Relaxed structures from a DFT study of these cases:
- an O vacancy with added 2 H near the interface of amorphous HfO2 on amorphous In2O3
- an O vacancy near the interface of amorphous HfO2 on amorphous In2O3

They can include metastable forms and reference structures, such as a clean host or a free molecule. Learned potentials proposed many of the starting structures, and made any amorphous part.

A periodic cell (H2Hf40In52O157, charge +2), relaxed in r2SCAN:
251
Lattice="11 0 0 0 11 0 0 0 26.2338" pbc="T T T"
Hf 7.693 8.122 0.221
Hf 5.63 5.429 0.318
O 9.504 7.138 0.261
O 5.803 9.457 0.271
O 10.965 4.561 0.397
In 1.809 5.657 0.515
O 3.917 6.393 0.481
O 1.023 0.83 0.578
In 9.796 0.231 0.666
O 7.69 0.892 0.754
O 2.686 3.666 0.994
O 2.749 9.676 1.114
In 4.247 8.255 1.332
In 5.689 0.333 1.413
In 0.719 2.9 1.416
O 3.744 1.269 1.608
O 6.516 7.119 1.595
O 8.649 9.362 1.636
O 9.859 1.993 1.933
In 10.741 8.305 1.859
In 7.876 2.868 2.048
O 1.536 7.206 2.019
O 5.582 4.572 2.104
In 2.089 0.148 2.464
O 6.074 1.993 2.672
In 4.183 3.055 2.701
O 0.95 4.713 2.891
O 0.197 10.137 3.039
O 8.172 4.689 3.163
O 1.308 1.939 3.304
O 4.301 7.452 3.342
In 7.491 9.247 3.311
O 5.602 10.176 3.254
In 6.316 6.021 3.451
In 10.113 5.349 3.585
In 2.367 6.412 3.725
O 10.011 7.454 3.687
In 10.243 1.479 3.979
O 8.211 2.007 4.116
O 3.49 4.514 4.141
O 7.111 7.634 4.449
O 2.666 10.563 4.508
In 6.315 0.951 4.624
In 1.584 3.584 4.631
O 4.322 2.009 4.669
In 4.242 9.043 4.8
O 10.405 3.464 4.89
O 7.905 10.447 4.945
In 0.776 9.568 5.005
O 2.252 8.034 5.184
In 8.123 3.729 5.335
O 6.318 5.072 5.401
O 1.288 5.595 5.503
In 8.896 7.57 5.568
O 10.72 0.465 5.711
O 9.184 5.549 5.668
In 4.758 3.705 5.842
In 3.206 0.862 6.149
O 5.088 10.679 6.145
O 6.669 2.445 6.261
O 1.849 2.564 6.43
O 10.347 8.869 6.445
O 4.591 7.919 6.62
In 8.996 10.554 6.674
In 10.775 4.842 6.827
In 2.622 6.722 6.888
O 7.565 7.912 7.148
O 4.124 5.2 7.213
In 5.968 6.347 7.187
O 4.206 2.323 7.514
In 0.343 1.614 7.559
O 1.897 10.913 7.633
O 9.812 3.138 7.659
In 5.697 9.383 7.841
In 6.042 1.448 7.992
O 1.504 4.997 8.088
O 7.416 10.8 8.092
O 10.134 0.112 8.406
O 1.58 7.698 8.386
In 2.949 3.634 8.549
O 9.831 5.997 8.471
In 0.454 9.401 8.531
O 7.209 5.165 8.605
In 8.199 7.245 9.051
O 5.947 7.71 9.093
O 4.736 10.94 9.057
O 1.525 2.154 9.388
In 9.048 4.014 9.409
In 0.651 6.185 9.533
In 2.729 0.37 9.628
O 9.648 8.8 9.603
O 6.502 2.282 9.827
In 8.658 10.862 9.982
O 4.065 4.334 10.099
In 6.085 4.36 10.194
O 1.437 9.942 10.405
O 10.743 4.545 10.542
O 9.411 1.866 10.628
O 6.722 10.013 10.893
In 5.547 0.782 11.023
In 0.411 2.651 11.171
O 7.971 7.342 11.166
In 5.713 7.968 11.153
O 7.958 4.274 11.267
O 3.628 7.396 11.272
O 3.568 1.139 11.425
O 0.655 7.062 11.392
O 5.822 5.856 11.712
In 9.83 8.229 11.675
In 3.75 5.384 11.949
In 2.081 8.605 11.865
O 1.995 4.173 11.951
O 9.133 10.244 12.001
In 8.332 2.544 12.397
O 6.777 1.125 12.669
In 0.278 5.328 12.689
In 7.732 5.864 12.706
O 0.942 1.438 12.889
O 10.274 3.553 13.004
In 2.981 2.411 13.055
O 4.608 3.682 13.128
In 7.288 10.14 13.112
O 5.882 8.623 13.186
O 0.27 8.992 13.196
O 9.607 6.739 13.277
In 10.431 10.888 13.481
O 3.171 9.114 13.569
O 9.22 1.507 14.064
O 7.297 3.567 14.125
O 4.074 6.102 14.158
O 1.645 3.802 14.486
O 0.914 6.377 14.461
O 6.827 6.077 14.566
O 3.607 1.107 14.651
Hf 0.139 2.589 14.693
Hf 4.565 8.135 14.727
O 8.904 9.331 14.694
Hf 5.485 4.384 14.762
In 2.244 10.468 14.811
Hf 10.543 7.835 14.907
H 7.023 0.286 15.095
O 0.477 0.494 15.27
Hf 2.483 5.533 15.45
Hf 7.99 2.309 15.595
O 9.675 3.63 15.705
O 1.139 8.78 15.68
O 6.237 8.481 15.834
O 3.698 3.94 15.958
O 3.869 9.801 16.085
O 5.963 2.578 16.199
O 9.323 6.567 16.195
Hf 4.798 0.711 16.271
O 3.365 7.231 16.296
Hf 7.214 6.885 16.417
Hf 8.179 10.083 16.498
O 9.07 0.903 16.594
O 5.769 5.415 16.688
O 0.868 2.411 16.752
O 10.144 9.693 17.138
Hf 9.42 4.81 17.293
O 1.719 5.13 17.297
O 6.293 10.773 17.342
Hf 0.058 0.65 17.438
Hf 2.262 8.535 17.35
Hf 2.581 3.222 17.531
O 8.064 3.251 17.547
O 3.562 1.255 17.657
O 7.964 8.409 17.72
O 1.65 10.444 17.777
Hf 6.247 4.043 18.001
O 0.653 7.505 18.118
O 7.7 5.67 18.221
H 9.059 2.168 18.43
O 4.412 3.468 18.518
O 10.602 4.497 18.79
O 9.811 1.744 18.911
Hf 9.973 8.643 18.878
O 8.4 10.444 18.883
Hf 6.523 9.741 19.069
O 1.213 1.442 19.179
O 3.139 9.023 19.206
Hf 1.201 5.844 19.343
O 5.851 7.882 19.339
Hf 2.839 0.134 19.413
O 2.097 3.83 19.531
O 3.152 6.209 19.58
O 4.943 10.791 19.829
O 9.027 7.236 19.932
O 6.129 4.504 20.049
Hf 0.22 2.949 20.153
Hf 7.141 6.436 20.211
O 10.512 10.004 20.25
Hf 8.863 0.558 20.531
Hf 4.055 3.685 20.483
Hf 4.011 7.653 20.494
O 7.19 1.822 20.619
O 0.461 7.462 20.592
O 3.627 1.716 20.759
O 7.122 10.263 21.071
O 0.31 4.922 21.155
O 9.618 2.398 21.342
O 8.427 5.124 21.276
O 1.96 10.706 21.265
Hf 5.566 0.805 21.502
O 5.469 6.659 21.474
Hf 9.881 6.537 21.839
Hf 0.851 9.085 21.757
Hf 7.398 3.519 21.853
O 1.094 2.49 22.001
O 3.155 4.704 21.954
O 7.771 7.585 22.011
O 2.769 8.046 22.022
O 5.328 2.877 22.11
O 9.271 0.096 22.444
O 9.993 8.525 22.625
O 4.256 10.95 22.73
Hf 2.451 1.073 22.835
Hf 7.99 9.544 22.92
Hf 1.297 4.448 23.013
O 6.425 4.788 23.189
O 0.657 6.48 23.16
Hf 10.215 1.782 23.323
Hf 6.434 6.813 23.373
O 8.177 2.766 23.504
O 6.771 0.311 23.574
Hf 4.4 4.394 23.602
O 6.11 8.832 23.638
O 0.791 0.596 23.83
O 2.975 2.822 23.823
O 1.148 9.039 23.82
O 9.231 6.274 23.887
O 4.514 6.438 23.908
O 10.718 3.667 23.986
Hf 2.603 7.312 24.001
O 2.475 5.223 24.501
Hf 5.007 10.316 24.551
Hf 10.453 7.872 24.677
O 8.557 8.995 24.799
O 3.119 0.431 24.863
O 3.503 8.906 24.932
O 9.345 1.16 25.065
Hf 7.401 1.769 25.114
In 9.374 4.76 25.337
O 6.885 6.549 25.377
O 4.97 3.863 25.479
O 5.454 1.127 25.612
O 1.248 7.347 25.591
Hf 1.755 10.101 25.565
In 3.526 2.241 25.886
O 7.774 3.649 26.204
O 10.85 9.492 26.226

A periodic cell (H2Hf40In52O157, charge +2), relaxed in r2SCAN:
251
Lattice="11 0 0 0 11 0 0 0 26.2338" pbc="T T T"
Hf 7.702 8.165 0.214
Hf 5.632 5.465 0.324
O 9.511 7.182 0.268
O 5.812 9.486 0.269
O 10.962 4.592 0.408
In 1.812 5.685 0.511
O 3.921 6.423 0.496
O 1.033 0.853 0.577
In 9.802 0.257 0.656
O 7.695 0.921 0.754
O 2.689 3.691 0.991
O 2.761 9.692 1.117
In 4.272 8.283 1.348
In 5.693 0.357 1.409
In 0.726 2.924 1.417
O 3.747 1.29 1.601
O 6.515 7.166 1.608
O 8.653 9.395 1.642
O 9.87 2.011 1.929
In 10.736 8.329 1.867
In 7.884 2.882 2.049
O 1.52 7.217 2.03
O 5.585 4.598 2.105
In 2.096 0.162 2.465
O 6.076 2.016 2.672
In 4.186 3.075 2.696
O 0.954 4.72 2.899
O 0.2 10.155 3.051
O 8.175 4.701 3.168
O 5.603 10.186 3.244
O 1.312 1.948 3.304
In 7.489 9.246 3.311
O 4.298 7.463 3.353
In 6.319 6.037 3.454
In 10.118 5.363 3.584
In 2.367 6.421 3.727
O 9.993 7.468 3.689
In 10.25 1.477 3.973
O 8.218 2.007 4.106
O 3.492 4.522 4.143
O 7.098 7.646 4.468
O 2.669 10.566 4.507
In 6.316 0.955 4.613
In 1.588 3.587 4.635
O 4.319 2.012 4.663
In 4.243 9.048 4.81
O 10.407 3.466 4.89
O 7.9 10.449 4.947
In 0.779 9.576 5.017
O 2.25 8.039 5.195
In 8.127 3.731 5.324
O 6.32 5.074 5.398
O 1.289 5.597 5.506
In 8.89 7.572 5.577
O 10.71 0.465 5.712
O 9.186 5.552 5.672
In 4.761 3.707 5.838
In 3.206 0.863 6.145
O 5.092 10.68 6.145
O 6.674 2.444 6.248
O 1.842 2.559 6.435
O 10.344 8.866 6.453
O 4.587 7.92 6.632
In 8.986 10.55 6.679
In 10.777 4.831 6.82
In 2.618 6.719 6.894
O 4.121 5.198 7.212
In 5.964 6.347 7.179
O 7.561 7.909 7.163
O 4.211 2.319 7.501
In 0.335 1.592 7.556
O 1.89 10.887 7.617
O 9.808 3.127 7.654
In 5.695 9.375 7.85
In 6.045 1.433 7.968
O 1.498 4.98 8.087
O 7.412 10.782 8.105
O 10.127 0.087 8.412
O 1.563 7.676 8.394
In 2.939 3.609 8.539
O 9.824 5.994 8.479
In 0.434 9.376 8.538
O 7.196 5.17 8.59
O 4.731 10.937 9.044
In 8.182 7.236 9.07
O 5.944 7.709 9.114
O 1.522 2.118 9.374
In 9.043 4.036 9.376
In 0.648 6.154 9.541
In 2.721 0.328 9.612
O 9.626 8.791 9.648
O 6.508 2.281 9.795
In 8.647 10.811 10.01
O 4.063 4.293 10.092
In 6.083 4.351 10.177
O 1.439 9.901 10.403
O 10.744 4.491 10.528
O 9.425 1.775 10.641
O 6.687 10.027 10.924
In 5.532 0.811 10.996
In 0.407 2.589 11.154
O 7.966 4.254 11.222
O 7.944 7.293 11.191
In 5.704 7.928 11.178
O 3.613 7.341 11.261
O 3.547 1.113 11.406
O 0.623 7.021 11.4
O 5.806 5.806 11.731
In 9.789 8.185 11.72
O 1.98 4.114 11.92
In 3.73 5.333 11.941
In 2.066 8.551 11.862
O 9.061 10.191 12.085
In 8.351 2.517 12.336
O 6.745 1.206 12.652
In 0.27 5.266 12.68
In 7.705 5.791 12.748
O 0.904 1.376 12.9
In 2.958 2.364 13.04
O 10.254 3.483 12.983
O 4.582 3.636 13.134
In 7.184 10.191 13.137
O 5.858 8.595 13.197
O 0.273 8.95 13.205
O 9.592 6.665 13.293
In 10.384 10.821 13.542
O 3.151 9.009 13.587
O 7.326 3.729 14.025
O 9.162 1.46 14.133
O 4.045 6.043 14.173
O 1.646 3.768 14.445
O 0.935 6.323 14.437
O 3.558 1.016 14.588
O 6.743 6.13 14.588
Hf 0.157 2.549 14.684
Hf 4.577 8.071 14.744
Hf 5.406 4.389 14.763
O 9.013 9.25 14.801
In 2.198 10.392 14.781
Hf 10.563 7.756 14.914
H 6.97 10.982 14.94
O 0.444 0.467 15.3
Hf 7.968 2.474 15.457
Hf 2.459 5.473 15.491
O 9.692 3.652 15.67
O 1.111 8.755 15.74
O 6.243 8.467 15.888
O 5.945 2.519 15.992
O 3.678 3.901 15.988
O 3.83 9.75 16.08
Hf 4.788 0.689 16.192
O 9.331 6.513 16.209
O 3.361 7.18 16.31
Hf 7.215 6.858 16.435
Hf 8.163 10 16.518
O 8.925 1.012 16.711
O 0.867 2.437 16.7
O 5.749 5.406 16.719
O 10.133 9.844 17.246
Hf 9.416 4.772 17.314
O 1.699 5.092 17.329
O 6.275 10.767 17.277
O 7.977 3.308 17.421
Hf 2.334 8.537 17.367
Hf 0.162 0.687 17.517
O 3.604 1.228 17.597
H 8.718 1.313 17.618
Hf 2.549 3.167 17.64
O 8.039 8.392 17.715
O 1.658 10.424 17.893
Hf 6.238 4.08 18.058
O 0.69 7.52 18.125
O 7.708 5.679 18.256
O 4.429 3.412 18.559
O 10.606 4.487 18.809
O 8.297 10.551 18.848
Hf 10.049 8.633 18.887
O 1.469 1.644 19.035
O 10.012 1.603 19.021
Hf 6.473 9.811 19.081
O 3.284 9.076 19.181
O 5.891 7.922 19.35
Hf 2.927 0.178 19.432
Hf 1.213 5.856 19.364
O 3.153 6.295 19.535
O 2.127 3.914 19.601
O 4.984 10.93 19.832
O 9.057 7.258 19.943
Hf 0.219 2.949 20.147
O 6.121 4.553 20.074
Hf 7.164 6.487 20.229
O 10.485 9.987 20.271
Hf 8.891 0.639 20.466
Hf 4.082 3.695 20.527
Hf 4.032 7.682 20.507
O 7.191 1.87 20.622
O 0.483 7.499 20.596
O 3.625 1.752 20.844
O 7.104 10.274 21.081
O 0.302 4.951 21.168
O 1.942 10.751 21.217
O 8.437 5.171 21.288
O 9.579 2.511 21.358
O 5.49 6.707 21.49
Hf 5.622 0.841 21.579
Hf 9.901 6.564 21.848
Hf 0.85 9.126 21.762
Hf 7.45 3.548 21.864
O 1.081 2.501 21.991
O 3.188 4.76 21.965
O 7.794 7.625 22.019
O 2.776 8.089 22.019
O 5.366 2.909 22.153
O 9.28 0.157 22.406
O 10.007 8.559 22.64
O 4.245 10.938 22.721
Hf 2.466 1.099 22.826
Hf 8.021 9.587 22.891
Hf 1.314 4.471 23.011
O 6.448 4.833 23.198
O 0.676 6.506 23.163
Hf 10.218 1.812 23.311
Hf 6.457 6.853 23.385
O 6.757 0.381 23.53
O 8.201 2.831 23.543
Hf 4.427 4.433 23.615
O 6.14 8.877 23.647
O 0.795 0.617 23.81
O 2.983 2.854 23.808
O 1.162 9.067 23.824
O 9.246 6.302 23.897
O 4.534 6.475 23.927
O 10.751 3.689 23.998
Hf 2.611 7.34 23.999
O 2.489 5.252 24.505
Hf 5.008 10.335 24.547
Hf 10.461 7.905 24.687
O 8.565 9.037 24.795
O 3.121 0.462 24.859
O 3.514 8.934 24.932
O 9.343 1.172 25.052
Hf 7.406 1.807 25.121
In 9.384 4.768 25.325
O 6.897 6.581 25.392
O 4.979 3.89 25.491
O 5.462 1.148 25.604
O 1.261 7.38 25.594
Hf 1.766 10.125 25.568
In 3.529 2.268 25.88
O 7.784 3.669 26.214
O 10.861 9.52 26.23

A periodic cell (H2Hf40In52O157, charge +2), relaxed in r2SCAN:
251
Lattice="11 0 0 0 11 0 0 0 26.2338" pbc="T T T"
Hf 7.696 8.165 0.214
Hf 5.649 5.462 0.336
O 9.508 7.18 0.261
O 5.804 9.476 0.263
O 10.954 4.601 0.427
In 1.816 5.685 0.505
O 3.934 6.418 0.493
O 1.032 0.859 0.579
In 9.799 0.25 0.682
O 7.69 0.921 0.767
O 2.685 3.693 0.995
O 2.754 9.704 1.106
In 4.246 8.282 1.34
In 5.691 0.351 1.409
In 0.723 2.928 1.422
O 3.75 1.292 1.6
O 6.541 7.147 1.608
O 8.653 9.398 1.638
O 9.867 2.013 1.937
In 10.744 8.323 1.859
O 1.541 7.225 2.02
In 7.88 2.883 2.064
O 5.587 4.594 2.117
In 2.094 0.165 2.464
O 6.073 2.011 2.675
In 4.186 3.075 2.702
O 0.96 4.729 2.904
O 0.201 10.152 3.042
O 8.176 4.702 3.174
O 5.606 10.184 3.242
O 1.313 1.952 3.304
O 4.304 7.466 3.344
In 7.495 9.247 3.311
In 6.321 6.038 3.462
In 10.119 5.362 3.586
In 2.368 6.421 3.726
O 10 7.468 3.684
In 10.25 1.484 3.981
O 8.217 2.01 4.112
O 3.494 4.527 4.147
O 7.103 7.649 4.469
O 2.671 10.564 4.501
In 6.314 0.955 4.612
In 1.591 3.59 4.638
O 4.314 2.014 4.663
In 4.247 9.047 4.808
O 10.41 3.469 4.888
O 7.902 10.451 4.945
In 0.781 9.573 5.011
O 2.255 8.038 5.191
In 8.128 3.733 5.334
O 6.321 5.075 5.404
O 1.289 5.599 5.508
In 8.893 7.57 5.578
O 10.71 0.459 5.709
O 9.19 5.552 5.672
In 4.759 3.708 5.842
In 3.203 0.86 6.143
O 5.096 10.682 6.143
O 6.667 2.446 6.242
O 1.837 2.55 6.428
O 10.348 8.863 6.45
O 4.593 7.919 6.628
In 8.987 10.544 6.678
In 10.778 4.828 6.824
In 2.622 6.714 6.893
O 4.124 5.196 7.218
In 5.967 6.342 7.189
O 7.568 7.907 7.167
O 4.204 2.317 7.5
In 0.333 1.589 7.554
O 9.8 3.12 7.642
O 1.886 10.88 7.609
In 5.702 9.365 7.851
In 6.041 1.424 7.951
O 1.506 4.97 8.083
O 7.412 10.777 8.103
O 10.127 0.082 8.411
O 1.566 7.669 8.393
O 9.832 5.984 8.477
In 0.431 9.366 8.532
In 2.944 3.604 8.555
O 7.208 5.161 8.593
O 4.724 10.93 9.027
In 8.192 7.222 9.071
O 5.945 7.688 9.108
O 1.515 2.113 9.372
In 9.048 4.01 9.383
In 0.655 6.141 9.539
In 2.713 0.323 9.602
O 9.628 8.786 9.646
O 6.513 2.276 9.77
In 8.647 10.811 10.008
O 4.077 4.289 10.098
In 6.095 4.341 10.179
O 1.438 9.892 10.394
O 10.753 4.477 10.518
O 9.415 1.776 10.645
O 6.667 9.997 10.901
In 5.524 0.804 10.96
In 0.398 2.578 11.161
O 7.973 4.242 11.231
O 7.958 7.276 11.193
In 5.708 7.902 11.173
O 3.619 7.321 11.264
O 3.543 1.111 11.388
O 0.629 7.012 11.396
O 5.824 5.791 11.745
In 9.797 8.176 11.719
In 2.071 8.541 11.846
O 1.997 4.113 11.912
In 3.751 5.32 11.957
O 9.046 10.173 12.079
In 8.335 2.514 12.366
O 6.724 1.186 12.606
In 0.302 5.262 12.681
In 7.73 5.774 12.753
O 0.918 1.366 12.893
In 2.964 2.36 13.027
O 10.275 3.499 12.986
O 4.595 3.624 13.143
In 7.149 10.179 13.09
O 5.859 8.55 13.198
O 0.281 8.949 13.194
O 9.619 6.646 13.296
In 10.367 10.815 13.536
O 3.149 9.001 13.575
O 9.187 1.483 14.078
O 7.325 3.635 14.057
O 4.094 6.028 14.191
O 1.667 3.746 14.442
O 0.974 6.306 14.45
O 3.568 1 14.565
O 6.838 6.064 14.63
Hf 0.16 2.539 14.675
Hf 4.559 8.059 14.739
In 2.181 10.397 14.74
Hf 5.461 4.334 14.772
O 9.035 9.194 14.789
Hf 10.584 7.723 14.907
H 6.969 10.924 14.874
O 0.439 0.452 15.284
Hf 2.502 5.433 15.496
Hf 8.031 2.404 15.562
O 9.705 3.654 15.696
O 1.085 8.775 15.737
O 6.238 8.427 15.881
O 3.703 3.846 15.989
O 5.978 2.495 16.058
O 3.791 9.743 16.074
Hf 4.774 0.693 16.18
O 9.342 6.564 16.28
O 3.349 7.171 16.305
Hf 8.181 9.996 16.427
Hf 7.212 6.848 16.458
O 8.934 0.904 16.592
O 0.858 2.415 16.694
O 5.747 5.393 16.72
O 6.226 10.695 17.203
Hf 9.419 4.771 17.337
O 1.743 5.057 17.337
Hf 2.344 8.572 17.331
O 10.065 9.823 17.328
Hf 0.069 0.693 17.51
O 8.004 3.306 17.485
O 3.59 1.184 17.601
Hf 2.546 3.127 17.647
O 7.981 8.526 17.855
O 1.567 10.411 17.942
H 8.292 0.719 18.073
Hf 6.233 4.06 18.058
O 0.741 7.466 18.089
O 7.689 5.689 18.263
O 4.434 3.369 18.571
O 8.083 0.055 18.781
O 10.631 4.481 18.81
Hf 10.12 8.526 18.888
O 1.492 1.667 19.023
Hf 6.457 9.814 19.028
O 10.063 1.608 19.09
O 3.258 9.068 19.168
Hf 1.255 5.838 19.349
Hf 2.895 0.174 19.426
O 5.866 7.931 19.364
O 2.141 3.908 19.617
O 3.19 6.264 19.566
O 4.972 10.885 19.84
O 9.078 7.186 19.931
O 6.108 4.554 20.076
Hf 0.248 2.954 20.162
Hf 7.152 6.483 20.224
O 10.336 9.949 20.25
Hf 8.925 0.707 20.546
Hf 4.086 3.701 20.533
Hf 4.029 7.694 20.507
O 0.486 7.523 20.553
O 7.194 1.892 20.713
O 3.635 1.739 20.845
O 7.201 10.26 20.996
O 0.307 4.961 21.17
O 1.874 10.771 21.21
O 8.418 5.164 21.304
O 9.604 2.517 21.409
O 5.479 6.704 21.492
Hf 5.619 0.839 21.572
Hf 9.899 6.546 21.841
Hf 0.828 9.13 21.762
Hf 7.427 3.565 21.92
O 1.099 2.511 22.01
O 3.181 4.757 21.977
O 7.791 7.616 22.005
O 2.756 8.112 22.011
O 5.343 2.914 22.175
O 9.31 0.154 22.467
O 9.998 8.543 22.63
O 4.234 10.93 22.711
Hf 2.475 1.108 22.832
Hf 8.027 9.579 22.865
Hf 1.316 4.479 23.015
O 0.684 6.522 23.142
O 6.43 4.842 23.229
Hf 10.236 1.822 23.361
Hf 6.438 6.867 23.378
O 6.749 0.387 23.489
O 8.215 2.853 23.583
Hf 4.411 4.441 23.63
O 6.135 8.891 23.613
O 0.815 0.633 23.85
O 2.977 2.858 23.826
O 1.144 9.08 23.817
O 9.257 6.292 23.894
O 4.515 6.493 23.915
O 10.766 3.7 24.025
Hf 2.6 7.352 23.99
O 2.482 5.261 24.514
Hf 5.005 10.338 24.539
Hf 10.452 7.906 24.683
O 8.554 9.028 24.779
O 3.136 0.469 24.859
O 3.502 8.946 24.922
O 9.345 1.182 25.085
Hf 7.408 1.813 25.139
In 9.38 4.776 25.341
O 6.887 6.593 25.383
O 4.977 3.891 25.503
O 5.473 1.139 25.598
O 1.252 7.379 25.586
Hf 1.753 10.148 25.557
In 3.532 2.271 25.888
O 7.773 3.675 26.229
O 10.855 9.522 26.227

A periodic cell (H2Hf40In52O157), relaxed in r2SCAN:
251
Lattice="11 0 0 0 11 0 0 0 26.2338" pbc="T T T"
O 5.872 9.476 0.148
O 9.51 7.146 0.234
Hf 7.684 8.155 0.208
Hf 5.548 5.513 0.33
O 10.993 4.579 0.378
O 3.881 6.503 0.54
O 1.038 0.842 0.552
In 1.807 5.706 0.582
In 9.819 0.241 0.674
O 7.713 0.854 0.732
O 2.699 3.687 0.978
O 2.804 9.679 1.091
In 5.709 0.329 1.365
In 0.73 2.92 1.409
In 4.375 8.335 1.516
O 3.767 1.283 1.581
O 6.441 7.197 1.597
O 8.641 9.331 1.642
O 9.842 2.022 1.924
In 10.71 8.319 1.881
In 7.872 2.954 2.076
O 5.612 4.556 2.069
O 1.506 7.252 2.053
In 2.1 0.149 2.445
O 6.116 1.939 2.668
In 4.21 3.051 2.694
O 0.974 4.742 2.876
O 8.22 4.868 2.89
O 5.43 9.914 2.978
O 0.182 10.171 2.993
O 1.309 1.948 3.272
In 7.411 9.247 3.293
O 4.295 7.358 3.445
In 6.391 5.978 3.455
In 10.103 5.343 3.573
In 2.353 6.429 3.749
O 10.062 7.466 3.73
In 10.22 1.536 3.966
O 3.518 4.49 4.133
O 8.21 2.212 4.179
O 7.118 7.63 4.452
O 2.643 10.578 4.477
In 1.618 3.585 4.61
In 6.352 1.061 4.669
O 4.362 2.007 4.666
In 4.199 9.025 4.818
O 7.859 10.547 4.845
O 10.467 3.504 4.878
In 0.74 9.586 4.977
O 2.219 8.068 5.213
O 6.39 5.022 5.415
O 1.362 5.595 5.521
In 8.904 7.577 5.566
O 10.652 0.482 5.679
In 8.228 3.674 5.69
O 9.204 5.556 5.656
In 4.764 3.718 5.85
In 3.202 0.852 6.131
O 5.081 10.646 6.088
O 6.664 2.421 6.364
O 1.836 2.554 6.412
O 10.323 8.901 6.458
In 8.929 10.554 6.649
O 4.572 7.906 6.651
In 10.828 4.899 6.811
In 2.644 6.749 6.916
O 7.554 7.928 7.141
O 4.136 5.194 7.231
In 5.981 6.347 7.157
In 0.301 1.617 7.506
O 4.183 2.305 7.514
O 9.686 3.195 7.538
O 1.862 10.908 7.603
In 5.667 9.373 7.846
In 6.003 1.428 8.059
O 1.502 4.998 8.111
O 7.381 10.774 8.117
O 10.093 0.135 8.386
O 1.57 7.709 8.411
O 9.829 6.038 8.46
In 0.413 9.408 8.5
In 2.943 3.624 8.551
O 7.208 5.166 8.589
In 8.182 7.281 9.061
O 5.966 7.713 9.124
O 4.696 10.922 9.069
O 1.469 2.157 9.353
In 9.024 4.08 9.363
In 0.643 6.196 9.544
In 2.679 0.364 9.589
O 9.622 8.828 9.645
O 6.465 2.295 9.876
In 8.631 10.846 9.992
O 4.059 4.33 10.109
In 6.08 4.386 10.19
O 1.395 9.943 10.403
O 10.722 4.529 10.51
O 9.371 1.825 10.64
In 5.481 0.811 11.043
O 6.644 10.034 10.97
In 0.348 2.621 11.129
O 7.96 7.322 11.203
In 5.721 7.97 11.187
O 7.957 4.301 11.253
O 3.633 7.39 11.264
O 3.494 1.152 11.396
O 0.633 7.053 11.416
In 9.805 8.222 11.71
O 5.811 5.847 11.759
In 2.077 8.598 11.829
O 1.977 4.187 11.906
In 3.738 5.386 11.943
O 9.043 10.207 12.081
In 8.287 2.557 12.355
O 6.685 1.215 12.706
In 0.283 5.31 12.687
In 7.719 5.837 12.761
O 0.879 1.432 12.863
In 2.914 2.447 12.974
O 10.252 3.557 12.993
O 4.582 3.663 13.147
O 0.294 9.001 13.218
In 7.185 10.215 13.15
O 9.61 6.712 13.313
O 5.891 8.595 13.253
In 10.388 10.879 13.485
O 3.169 9.014 13.582
O 9.177 1.521 14.039
O 7.32 3.7 14.099
O 4.076 6.062 14.195
O 1.653 3.787 14.443
O 3.466 1.064 14.515
O 0.95 6.334 14.474
O 6.783 6.171 14.624
Hf 0.144 2.577 14.66
In 2.149 10.37 14.728
Hf 5.45 4.393 14.762
Hf 4.59 8.086 14.755
O 9.021 9.237 14.831
Hf 10.557 7.764 14.92
H 6.998 0.009 14.979
O 0.452 0.48 15.254
Hf 8.023 2.384 15.546
Hf 2.49 5.472 15.494
O 9.686 3.656 15.693
O 1.108 8.767 15.743
O 3.699 3.876 15.983
O 6.187 8.505 16.003
Hf 4.665 0.774 16.054
O 5.963 2.489 16.054
O 3.841 9.815 16.051
O 9.333 6.548 16.264
O 3.357 7.209 16.317
Hf 7.208 6.9 16.481
Hf 8.289 10.069 16.533
O 9.043 0.941 16.56
O 0.854 2.444 16.685
O 5.743 5.421 16.716
Hf 9.398 4.767 17.328
O 1.738 5.089 17.337
O 10.166 9.784 17.291
O 6.281 10.944 17.314
Hf 2.319 8.564 17.362
Hf 0.076 0.714 17.484
O 3.571 1.232 17.538
O 7.977 3.295 17.473
Hf 2.531 3.155 17.641
H 6.652 0.74 17.731
O 8.013 8.447 17.8
O 1.625 10.439 17.891
Hf 6.222 4.076 18.04
O 0.727 7.491 18.12
O 7.685 5.68 18.262
O 4.429 3.376 18.56
O 10.623 4.483 18.796
O 8.224 10.672 18.8
Hf 10.091 8.551 18.912
O 1.492 1.662 19.011
O 10.061 1.6 19.056
Hf 6.521 9.713 19.131
O 3.268 9.054 19.184
Hf 2.912 0.166 19.405
Hf 1.238 5.833 19.364
O 5.881 7.849 19.353
O 2.137 3.905 19.608
O 3.178 6.26 19.557
O 5.004 10.892 19.766
O 9.063 7.192 19.94
O 6.115 4.521 20.073
Hf 0.236 2.942 20.152
Hf 7.16 6.429 20.256
O 10.433 9.943 20.268
Hf 8.907 0.645 20.426
Hf 4.091 3.667 20.529
Hf 4.031 7.66 20.521
O 7.183 1.822 20.618
O 0.48 7.494 20.578
O 3.635 1.713 20.817
O 7.093 10.178 21.048
O 0.313 4.942 21.165
O 1.92 10.734 21.183
O 8.444 5.121 21.288
O 9.575 2.508 21.354
O 5.483 6.686 21.512
Hf 5.609 0.795 21.555
Hf 0.847 9.112 21.771
Hf 7.453 3.495 21.862
Hf 9.9 6.528 21.855
O 1.094 2.487 21.981
O 3.196 4.733 21.963
O 7.805 7.576 22.007
O 2.76 8.056 22.018
O 5.363 2.861 22.144
O 9.262 0.14 22.378
O 10.005 8.534 22.632
O 4.227 10.894 22.681
Hf 2.469 1.074 22.819
Hf 8.022 9.562 22.879
Hf 1.315 4.447 23.023
O 6.448 4.798 23.172
O 0.661 6.478 23.168
Hf 10.209 1.785 23.304
Hf 6.488 6.814 23.406
O 6.745 0.33 23.475
O 8.194 2.765 23.523
Hf 4.431 4.409 23.619
O 6.133 8.835 23.593
O 0.791 0.58 23.761
O 2.98 2.83 23.801
O 1.158 9.037 23.818
O 9.218 6.277 23.879
O 10.735 3.669 23.982
O 4.561 6.443 23.971
Hf 2.617 7.313 24.012
O 2.5 5.231 24.492
Hf 5.019 10.296 24.527
Hf 10.46 7.886 24.689
O 3.122 0.441 24.838
O 8.55 8.996 24.772
O 3.513 8.926 24.874
O 9.363 1.119 25.035
Hf 7.428 1.775 25.136
In 9.383 4.781 25.355
O 6.91 6.527 25.41
O 4.971 3.899 25.496
O 5.469 1.14 25.565
O 1.268 7.36 25.588
Hf 1.786 10.086 25.578
In 3.531 2.252 25.875
O 7.834 3.583 26.175
O 10.86 9.499 26.208
